Relaxed surfaces of GaAs (P42/mnm)

Miller indices refer to the conventional cell with roughly a = 6.9 Å, c = 4.0 Å. A slab's termination, or an adsorbate's site, needn't be the most stable one. Unless it was free, the lattice is the bulk crystal's, which may come from another functional.

A (100) slab (8 As and 8 Ga atoms), relaxed in r2SCAN:
16
Lattice="4.0093 0 0 0 6.9204 0 0 0 25.3505" pbc="T T F"
As 0 2.049 6.793
Ga 0 4.291 7.552
As 2.005 5.612 7.928
Ga 2.005 1.292 7.983
Ga 2.005 5.721 10.436
As 2.005 1.266 10.479
As 0 4.716 11.401
Ga 0 2.229 11.468
As 0 2.205 13.949
Ga 0 4.692 13.883
Ga 2.005 1.199 14.914
As 2.005 5.654 14.872
As 2.005 1.309 17.423
Ga 2.005 5.628 17.368
Ga 0 2.629 17.798
As 0 4.872 18.558

A (301) slab (24 As and 24 Ga atoms), relaxed in r2SCAN:
48
Lattice="6.9204 0 0 0 13.8767 0 0 0 24.1313" pbc="T T F"
As 2.11 5.739 6.837
As 1.35 12.678 6.837
As 4.715 1.29 6.91
As 5.665 8.228 6.91
Ga 4.395 6.266 7.414
Ga 5.986 13.204 7.414
Ga 2.465 0.773 7.625
Ga 0.995 7.711 7.625
Ga 5.692 2.32 8.914
Ga 4.689 9.258 8.914
As 1.276 2.394 8.979
As 2.184 9.333 8.979
Ga 2.264 4.639 9.064
Ga 1.197 11.578 9.064
As 4.759 4.587 9.169
As 5.622 11.525 9.169
Ga 5.724 5.842 11.028
As 1.291 5.863 10.957
As 2.169 12.801 10.957
Ga 4.656 12.781 11.028
As 5.612 1.147 11.125
Ga 1.169 1.157 11.146
Ga 2.291 8.095 11.146
As 4.768 8.085 11.125
As 2.152 2.388 13.006
Ga 4.629 2.378 12.985
As 1.308 9.326 13.006
Ga 5.752 9.316 12.985
Ga 1.196 4.631 13.103
Ga 2.264 11.569 13.103
As 5.63 4.61 13.174
As 4.751 11.549 13.174
As 2.162 5.886 14.962
As 1.299 12.824 14.962
Ga 4.657 5.834 15.068
Ga 5.724 12.772 15.068
As 4.737 1.14 15.152
Ga 2.232 1.215 15.217
As 5.644 8.079 15.152
Ga 1.229 8.154 15.217
Ga 5.925 2.762 16.506
Ga 4.455 9.7 16.506
Ga 2.525 4.207 16.718
Ga 0.935 11.145 16.718
As 1.255 2.245 17.222
As 2.205 9.183 17.222
As 4.811 4.734 17.294
As 5.57 11.672 17.294

A (110) slab (12 As and 12 Ga atoms), relaxed in r2SCAN:
24
Lattice="4.0093 0 0 0 9.7869 0 0 0 28.6204" pbc="T T F"
As 2.005 2.955 7.032
Ga 0 1.747 7.781
As 0 9.338 8.652
Ga 2.005 4.334 8.938
Ga 2.005 9.632 10.023
As 0 4.976 10.111
As 2.005 1.749 11.718
Ga 0 3.132 11.863
As 2.005 7.971 11.921
Ga 0 6.609 12.043
Ga 2.005 0.065 13.525
As 0 4.789 13.708
As 0 0.104 14.913
Ga 2.005 4.829 15.095
Ga 0 8.072 16.578
As 2.005 6.71 16.7
Ga 0 1.762 16.758
As 2.005 3.145 16.903
As 0 9.705 18.509
Ga 2.005 5.048 18.598
Ga 2.005 0.56 19.682
As 0 5.342 19.968
Ga 0 3.147 20.84
As 2.005 1.938 21.588

A (201) slab (16 As and 16 Ga atoms), relaxed in r2SCAN:
32
Lattice="6.9204 0 0 0 10.592 0 0 0 23.7143" pbc="T T F"
As 2.123 9.051 6.814
As 5.689 0.891 7.382
Ga 4.392 9.483 7.505
Ga 1.025 0.249 7.961
As 1.39 5.243 8.055
Ga 6.063 5.572 8.712
Ga 2.132 7.466 8.752
As 4.656 7.507 8.938
Ga 4.722 1.524 9.548
As 2.215 1.624 9.557
Ga 1.243 3.819 10.085
As 5.664 3.699 10.231
As 1.252 8.425 10.849
Ga 5.688 8.383 11.003
Ga 2.256 10.589 11.439
As 4.73 10.564 11.515
As 2.19 4.612 12.199
Ga 4.664 4.587 12.276
Ga 1.232 6.793 12.712
As 5.668 6.751 12.865
As 1.257 0.885 13.483
Ga 5.677 0.765 13.63
As 4.705 2.96 14.158
Ga 2.199 3.06 14.166
As 2.264 7.67 14.776
Ga 4.788 7.71 14.962
Ga 0.857 9.605 15.002
As 5.53 9.933 15.659
Ga 5.896 4.335 15.754
Ga 2.529 5.693 16.21
As 1.231 3.693 16.332
As 4.797 6.125 16.9
